Relaxed structures from a DFT study of a proton bound to O at the 180° domain wall on (100) in polar orthorhombic (Pca21) HfO2

They can include metastable forms and reference structures, such as a clean host or a free molecule. Learned potentials proposed many of the starting structures, and made any amorphous part.

The defect with the wall at one place (HHf64O128, charge +1), relaxed in r2SCAN+rVV10:
193
Lattice="5.0433 5.0175 0 -5.0433 5.0175 0 -0.0796 -0.0986 41.7542" pbc="T T T"
Hf 0.095 4.92 0.16
Hf 0.095 9.938 0.16
O -2.797 5.767 0.609
O 2.246 5.767 0.609
O -1.244 3.391 1.254
O -1.244 8.408 1.254
O 1.275 3.583 1.361
O 1.275 8.6 1.361
O -0.477 0.772 1.944
O -0.477 5.79 1.944
Hf -2.406 4.871 2.424
Hf 2.638 4.871 2.424
Hf 0.066 2.549 2.763
Hf 0.066 7.567 2.763
O -3.086 6.604 3.243
O 1.957 6.604 3.243
O -1.171 3.921 3.848
O 3.872 3.921 3.848
O -3.697 3.907 3.977
O 1.346 3.907 3.978
O -0.593 1.566 4.528
O -0.593 6.583 4.528
Hf -2.438 2.537 5.021
Hf -2.438 7.555 5.021
Hf 0.086 4.867 5.368
Hf 0.085 9.884 5.368
O -3.117 5.846 5.887
O 1.926 5.846 5.887
O -1.177 3.494 6.44
O -1.177 8.511 6.441
O 1.346 3.496 6.595
O 1.346 8.513 6.594
O -0.598 0.824 7.143
O -0.598 5.841 7.143
Hf -2.435 4.865 7.632
Hf 2.608 4.867 7.633
Hf 0.082 2.536 7.974
Hf 0.083 7.553 7.974
O -3.125 6.568 8.51
O 1.919 6.569 8.51
O -1.178 3.901 9.051
O 3.865 3.901 9.051
O -3.698 3.905 9.209
O 1.345 3.903 9.21
O -0.6 1.555 9.757
O -0.602 6.572 9.757
Hf -2.438 2.527 10.244
Hf -2.439 7.543 10.24
Hf 0.081 4.86 10.585
Hf 0.082 9.879 10.582
O -3.129 5.844 11.132
O 1.919 5.839 11.127
O -1.177 3.491 11.665
O -1.18 8.51 11.665
O 1.345 3.486 11.825
O 1.343 8.502 11.821
O -0.605 0.816 12.373
O -0.604 5.837 12.373
Hf 2.606 4.855 12.849
Hf -2.44 4.861 12.856
Hf 0.085 2.526 13.197
Hf 0.072 7.553 13.189
O 1.902 6.554 13.736
O -3.121 6.563 13.754
O -1.178 3.889 14.28
O 3.858 3.89 14.288
O -3.705 3.906 14.428
O 1.346 3.892 14.445
O -0.608 1.54 14.98
O -0.599 6.569 14.992
Hf -2.451 2.501 15.433
Hf -2.437 7.543 15.48
Hf 0.099 4.867 15.803
Hf 0.066 9.868 15.815
O 1.934 5.812 16.347
O -3.132 5.835 16.375
O -1.176 3.471 16.878
O -1.185 8.514 16.919
O 1.335 8.452 17.006
O 1.346 3.462 17.085
O -0.595 0.826 17.614
O -0.603 5.832 17.598
Hf -2.417 4.752 17.988
Hf 2.598 4.88 18.105
Hf 0.034 2.563 18.44
Hf 0.067 7.549 18.457
O -3.098 6.511 19.007
O 1.92 6.601 18.965
O -1.189 3.924 19.494
O 3.848 3.928 19.546
O -3.714 3.966 19.622
O 1.337 3.885 19.67
H -3.257 5.929 19.795
O -0.574 1.591 20.225
O -0.585 6.632 20.256
Hf -2.446 2.576 20.731
Hf 2.644 2.681 20.833
Hf -4.996 4.89 21.109
Hf 0.093 4.907 21.074
O 1.98 5.838 21.55
O -3.103 5.878 21.481
O -1.189 3.564 22.111
O 1.327 8.543 22.226
O -1.186 8.585 22.185
O 1.333 3.539 22.274
O -0.495 0.832 22.906
O -0.495 5.848 22.894
Hf -2.446 4.917 23.344
Hf 2.586 4.94 23.392
Hf 0.108 2.605 23.69
Hf 0.13 7.609 23.705
O -2.828 6.759 24.033
O 2.219 6.786 24.051
O -1.291 3.832 24.786
O 3.756 3.815 24.803
O -3.807 4.163 24.797
O 1.232 4.162 24.815
O 0.238 1.745 25.54
O 0.245 6.756 25.548
Hf -2.671 2.603 25.971
Hf 2.364 2.59 25.959
Hf -0.126 4.916 26.3
Hf 4.918 4.917 26.292
O -2.081 5.829 26.683
O 2.963 5.832 26.678
O 1.141 3.501 27.361
O 1.14 8.523 27.358
O -1.383 3.554 27.463
O -1.384 8.571 27.462
O 0.515 0.833 28.04
O 0.516 5.85 28.043
Hf -2.662 4.896 28.555
Hf 2.384 4.892 28.552
Hf -0.131 2.57 28.898
Hf -0.134 7.589 28.896
O 3.054 6.621 29.349
O -1.99 6.622 29.351
O -3.913 3.946 29.943
O 1.132 3.946 29.944
O -1.392 3.934 30.083
O 3.651 3.935 30.083
O 0.544 1.593 30.63
O 0.542 6.611 30.631
Hf -2.655 2.566 31.16
Hf 2.389 2.567 31.161
Hf -0.131 4.897 31.504
Hf 4.913 4.897 31.505
O -1.976 5.868 31.985
O 3.068 5.868 31.985
O 1.13 3.518 32.546
O 1.13 8.536 32.546
O -1.391 3.523 32.697
O -1.391 8.541 32.697
O 0.551 0.852 33.244
O 0.551 5.87 33.244
Hf -2.652 4.889 33.769
Hf 2.391 4.889 33.77
Hf -0.133 2.559 34.113
Hf -0.133 7.577 34.113
O -1.972 6.601 34.606
O 3.071 6.601 34.606
O -3.913 3.929 35.157
O 1.13 3.929 35.157
O -1.391 3.931 35.308
O 3.652 3.93 35.309
O 0.547 1.579 35.864
O 0.547 6.597 35.865
Hf -2.654 2.557 36.376
Hf 2.389 2.557 36.376
Hf -0.13 4.885 36.723
Hf 4.914 4.885 36.723
O -1.975 5.858 37.222
O 3.068 5.858 37.222
O 1.129 3.516 37.773
O 1.129 8.533 37.773
O -1.397 3.501 37.901
O -1.397 8.519 37.901
O 0.519 0.818 38.508
O 0.518 5.835 38.508
Hf -2.634 4.874 38.981
Hf 2.409 4.874 38.981
Hf -0.161 2.552 39.321
Hf -0.161 7.57 39.321
O -2.089 6.65 39.806
O 2.954 6.65 39.806
O -3.843 3.842 40.389
O 1.201 3.841 40.389
O -1.324 4.031 40.496
O 3.719 4.031 40.496
O 0.232 1.657 41.141
O 0.232 6.675 41.141
Hf -2.662 2.504 41.584
Hf 2.381 2.504 41.584

The defect with the wall at one place (HHf64O128, charge +1), relaxed in r2SCAN+rVV10:
193
Lattice="5.0433 5.0175 0 -5.0433 5.0175 0 -0.0796 -0.0986 41.7542" pbc="T T T"
Hf -4.948 4.923 0.163
Hf 0.096 4.923 0.163
O -2.795 5.773 0.606
O 2.248 5.773 0.606
O -1.242 3.402 1.253
O -1.242 8.419 1.253
O 1.278 3.59 1.359
O 1.278 8.607 1.359
O -0.474 0.783 1.943
O -0.475 5.801 1.942
Hf -2.405 4.884 2.426
Hf 2.638 4.885 2.426
Hf 0.068 2.561 2.765
Hf 0.067 7.579 2.765
O -3.084 6.62 3.241
O 1.959 6.62 3.241
O -1.17 3.938 3.847
O 3.873 3.938 3.847
O -3.697 3.923 3.976
O 1.346 3.923 3.977
O -0.594 1.583 4.527
O -0.594 6.601 4.527
Hf -2.438 2.558 5.024
Hf -2.437 7.576 5.024
Hf 0.086 4.886 5.371
Hf 0.086 9.903 5.371
O -3.119 5.868 5.885
O 1.925 5.868 5.885
O -1.178 3.517 6.44
O -1.178 8.535 6.44
O 1.345 3.519 6.595
O 1.345 8.537 6.595
O -0.599 0.849 7.141
O -0.599 5.866 7.141
Hf -2.437 4.894 7.636
Hf 2.606 4.894 7.636
Hf 0.08 2.562 7.978
Hf 0.08 7.579 7.978
O -3.125 6.598 8.509
O 1.918 6.598 8.509
O -1.18 3.931 9.051
O 3.863 3.931 9.051
O -3.701 3.934 9.21
O 1.342 3.934 9.21
O -0.605 1.586 9.757
O -0.605 6.603 9.757
Hf -2.441 2.561 10.247
Hf -2.441 7.579 10.246
Hf 0.078 4.893 10.587
Hf 0.078 9.91 10.587
O -3.131 5.878 11.128
O 1.912 5.878 11.128
O -1.183 3.529 11.665
O -1.183 8.546 11.666
O 1.34 3.524 11.825
O 1.339 8.542 11.826
O -0.607 0.856 12.373
O -0.608 5.874 12.373
Hf -2.445 4.903 12.856
Hf 2.599 4.901 12.856
Hf 0.076 2.566 13.197
Hf 0.074 7.586 13.199
O -3.134 6.604 13.747
O 1.911 6.605 13.744
O -1.186 3.934 14.281
O 3.857 3.936 14.284
O -3.707 3.943 14.442
O 1.337 3.944 14.437
O -0.612 1.593 14.99
O -0.612 6.609 14.99
Hf -2.447 2.57 15.464
Hf -2.447 7.587 15.47
Hf -4.973 4.897 15.813
Hf 0.068 4.892 15.803
O -3.135 5.883 16.362
O 1.901 5.886 16.353
O -1.193 3.537 16.903
O -1.191 8.555 16.907
O 1.328 3.521 17.046
O 1.331 8.546 17.06
O -0.613 0.866 17.605
O -0.604 5.878 17.604
Hf -2.448 4.904 18.066
Hf 2.582 4.924 18.055
Hf 0.062 2.577 18.438
Hf 0.079 7.575 18.434
O -3.119 6.613 18.995
O 1.92 6.632 18.969
O -1.204 3.95 19.537
O 3.842 3.954 19.519
O 1.322 3.986 19.627
O -3.707 3.978 19.703
O -0.59 1.59 20.234
O -0.609 6.622 20.232
Hf -2.444 2.535 20.732
Hf 2.594 2.689 20.663
H -2.712 5.267 20.767
Hf 0.079 4.902 21.08
Hf -0.016 9.867 21.073
O -3.025 5.821 21.505
O 1.953 5.827 21.577
O -1.194 3.519 22.14
O -1.203 8.517 22.136
O 1.331 3.468 22.233
O 1.328 8.563 22.278
O -0.558 0.817 22.839
O -0.559 5.827 22.869
Hf -2.408 4.817 23.437
Hf 2.596 4.858 23.374
Hf 0.091 2.531 23.699
Hf 0.101 7.553 23.703
O -3.074 6.596 24.113
O 1.983 6.618 24.16
O 3.865 3.884 24.737
O -1.175 3.876 24.768
O 1.338 3.92 24.842
O -3.7 3.912 24.881
O -0.475 1.596 25.511
O -0.483 6.614 25.514
Hf -2.437 2.511 25.99
Hf -2.438 7.537 25.962
Hf -4.923 4.84 26.306
Hf 0.134 4.845 26.311
O -2.812 5.696 26.655
O 2.238 5.681 26.661
O 1.246 3.28 27.409
O -1.274 3.624 27.412
O 1.246 8.298 27.423
O -1.278 8.628 27.404
O 0.249 0.681 28.155
O 0.258 5.701 28.157
Hf -2.667 4.848 28.573
Hf 2.381 4.842 28.578
Hf -0.114 2.524 28.906
Hf -0.114 7.542 28.908
O -2.07 6.628 29.297
O 2.975 6.627 29.294
O -3.893 3.938 29.973
O 1.15 3.935 29.97
O -1.373 3.887 30.075
O 3.671 3.887 30.075
O 0.524 1.589 30.654
O 0.525 6.607 30.655
Hf -2.651 2.546 31.164
Hf 2.392 2.544 31.165
Hf -0.124 4.868 31.507
Hf -0.123 9.886 31.508
O -1.982 5.834 31.964
O 3.061 5.834 31.963
O 1.139 3.493 32.555
O 1.14 8.51 32.556
O -1.383 3.502 32.694
O -1.383 8.52 32.693
O 0.549 0.827 33.246
O 0.548 5.844 33.246
Hf -2.646 4.87 33.771
Hf 2.396 4.87 33.77
Hf -0.126 2.541 34.115
Hf -0.126 7.558 34.115
O -1.972 6.588 34.597
O 3.071 6.588 34.597
O -3.907 3.917 35.159
O 1.136 3.917 35.158
O -1.385 3.916 35.305
O 3.658 3.916 35.305
O 0.551 1.569 35.864
O 0.551 6.586 35.864
Hf -2.65 2.548 36.378
Hf 2.394 2.548 36.377
Hf -0.126 4.875 36.725
Hf 4.918 4.875 36.725
O -1.972 5.848 37.217
O 3.071 5.848 37.217
O 1.134 3.509 37.772
O 1.134 8.526 37.772
O -1.393 3.495 37.899
O -1.393 8.513 37.899
O 0.519 0.813 38.506
O 0.519 5.83 38.506
Hf -2.631 4.872 38.983
Hf 2.412 4.872 38.983
Hf -0.158 2.549 39.323
Hf -0.158 7.566 39.323
O -2.09 6.651 39.803
O 2.953 6.651 39.803
O -3.841 3.843 40.388
O 1.202 3.843 40.388
O -1.321 4.032 40.493
O 3.722 4.032 40.493
O 0.23 1.66 41.141
O 0.23 6.677 41.141
Hf -2.659 2.509 41.586
Hf 2.385 2.509 41.586

The defect with the wall at one place (HHf64O128, charge +1), relaxed in r2SCAN+rVV10:
193
Lattice="5.0433 5.0175 0 -5.0433 5.0175 0 -0.0796 -0.0986 41.7542" pbc="T T T"
Hf -4.937 4.916 0.168
Hf 0.106 4.916 0.168
O -2.781 5.764 0.617
O 2.262 5.764 0.617
O -1.229 3.388 1.263
O -1.229 8.406 1.263
O 1.29 3.58 1.369
O 1.29 8.598 1.369
O -0.46 0.77 1.954
O -0.46 5.787 1.954
Hf -2.389 4.869 2.431
Hf 2.654 4.869 2.431
Hf 0.084 2.547 2.77
Hf 0.084 7.565 2.77
O -3.067 6.604 3.252
O 1.976 6.604 3.252
O -1.151 3.921 3.856
O 3.892 3.921 3.857
O -3.677 3.907 3.985
O 1.366 3.907 3.985
O -0.571 1.566 4.537
O -0.571 6.584 4.537
Hf -2.416 2.538 5.028
Hf -2.416 7.556 5.028
Hf 0.109 4.867 5.375
Hf 0.109 9.884 5.375
O -3.092 5.846 5.895
O 1.951 5.846 5.895
O -1.152 3.494 6.448
O -1.152 8.512 6.449
O 1.371 3.496 6.601
O 1.371 8.514 6.601
O -0.571 0.825 7.152
O -0.571 5.842 7.152
Hf -2.408 4.868 7.638
Hf 2.635 4.868 7.639
Hf 0.111 2.537 7.981
Hf 0.111 7.554 7.981
O -3.093 6.573 8.517
O 1.951 6.573 8.517
O -1.148 3.904 9.059
O 3.896 3.904 9.059
O -3.668 3.908 9.213
O 1.375 3.908 9.213
O -0.566 1.558 9.769
O -0.567 6.576 9.768
Hf -2.405 2.533 10.248
Hf -2.406 7.549 10.247
Hf -4.926 4.862 10.589
Hf 0.115 4.862 10.59
O -3.087 5.842 11.132
O 1.956 5.843 11.132
O -1.143 3.495 11.672
O -1.143 8.514 11.672
O 1.377 3.487 11.823
O 1.379 8.505 11.825
O -0.558 0.818 12.392
O -0.557 5.836 12.391
Hf -2.401 4.867 12.857
Hf 2.642 4.866 12.851
Hf 0.124 2.529 13.2
Hf 0.122 7.553 13.2
O -3.07 6.583 13.738
O 1.966 6.574 13.747
O -1.137 3.893 14.285
O 3.906 3.901 14.289
O -3.663 3.915 14.426
O 1.389 3.912 14.416
O -0.533 1.567 15.047
O -0.533 6.592 15.03
Hf -2.405 2.53 15.474
Hf -2.397 7.565 15.467
Hf -4.911 4.844 15.808
Hf 0.148 4.846 15.781
O -3.036 5.817 16.303
O 2.022 5.807 16.339
O -1.143 3.514 16.896
O -1.159 8.547 16.919
O 1.363 3.469 17.015
O 1.369 8.482 17.015
O -0.436 5.773 17.658
O -0.376 0.731 17.783
Hf -2.353 4.931 18.021
Hf 2.607 4.871 18.112
Hf 0.105 2.622 18.44
Hf 0.111 7.532 18.397
H -4.582 4.945 18.815
O -2.748 6.742 18.837
O 2.252 6.748 18.833
O -3.952 4.356 19.403
O -1.356 3.822 19.585
O 3.754 3.797 19.603
O 1.209 4.14 19.56
O 0.222 1.743 20.312
O 0.288 6.759 20.299
Hf 2.356 2.582 20.724
Hf 2.369 7.537 20.743
Hf -0.147 4.906 21.064
Hf 4.865 4.94 21.134
O -2.065 5.84 21.478
O 2.963 5.826 21.497
O 1.122 3.509 22.134
O 1.13 8.549 22.057
O -1.398 3.539 22.245
O -1.406 8.576 22.271
O 0.511 0.84 22.832
O 0.513 5.859 22.802
Hf -2.666 4.886 23.328
Hf 2.352 4.873 23.37
Hf -0.151 2.574 23.686
Hf -0.154 7.574 23.674
O -1.996 6.607 24.138
O 3.045 6.608 24.132
O -3.931 3.927 24.693
O 1.107 3.937 24.734
O -1.411 3.928 24.865
O 3.63 3.919 24.878
O 0.533 1.583 25.41
O 0.531 6.596 25.402
Hf -2.672 2.558 25.945
Hf 2.374 2.553 25.959
Hf -0.148 4.891 26.301
Hf 4.896 4.892 26.289
O -1.985 5.862 26.771
O 3.056 5.864 26.765
O 1.115 3.511 27.33
O 1.115 8.532 27.316
O -1.407 3.518 27.482
O -1.406 8.538 27.486
O 0.541 0.847 28.019
O 0.544 5.869 28.019
Hf -2.666 4.882 28.563
Hf 2.38 4.883 28.563
Hf -0.143 2.552 28.903
Hf -0.144 7.57 28.903
O -1.978 6.592 29.387
O 3.065 6.593 29.388
O -3.925 3.924 29.936
O 1.119 3.926 29.939
O -1.403 3.92 30.097
O 3.641 3.92 30.098
O 0.547 1.57 30.634
O 0.546 6.589 30.634
Hf -2.66 2.551 31.172
Hf 2.383 2.551 31.172
Hf -0.138 4.884 31.512
Hf 4.904 4.884 31.513
O -1.974 5.859 32.004
O 3.069 5.859 32.004
O 1.123 3.51 32.552
O 1.123 8.528 32.551
O -1.397 3.511 32.71
O -1.397 8.529 32.71
O 0.55 0.843 33.252
O 0.55 5.861 33.251
Hf -2.655 4.879 33.78
Hf 2.388 4.879 33.78
Hf -0.136 2.548 34.122
Hf -0.136 7.566 34.122
O -1.972 6.59 34.618
O 3.071 6.59 34.618
O -3.915 3.917 35.166
O 1.129 3.917 35.166
O -1.392 3.921 35.32
O 3.651 3.921 35.32
O 0.549 1.569 35.874
O 0.549 6.587 35.874
Hf -2.652 2.548 36.386
Hf 2.391 2.548 36.386
Hf -0.127 4.876 36.732
Hf 4.916 4.876 36.732
O -1.971 5.85 37.232
O 3.072 5.85 37.232
O 1.134 3.509 37.783
O 1.134 8.527 37.783
O -1.393 3.493 37.911
O -1.392 8.511 37.911
O 0.524 0.811 38.517
O 0.524 5.829 38.517
Hf -2.627 4.868 38.99
Hf 2.416 4.868 38.99
Hf -0.153 2.546 39.33
Hf -0.153 7.564 39.33
O -2.081 6.644 39.815
O 2.962 6.644 39.815
O -3.834 3.836 40.398
O 1.21 3.836 40.398
O -1.315 4.026 40.505
O 3.729 4.026 40.505
O 0.242 1.652 41.151
O 0.242 6.67 41.151
Hf -2.649 2.501 41.593
Hf 2.394 2.501 41.593
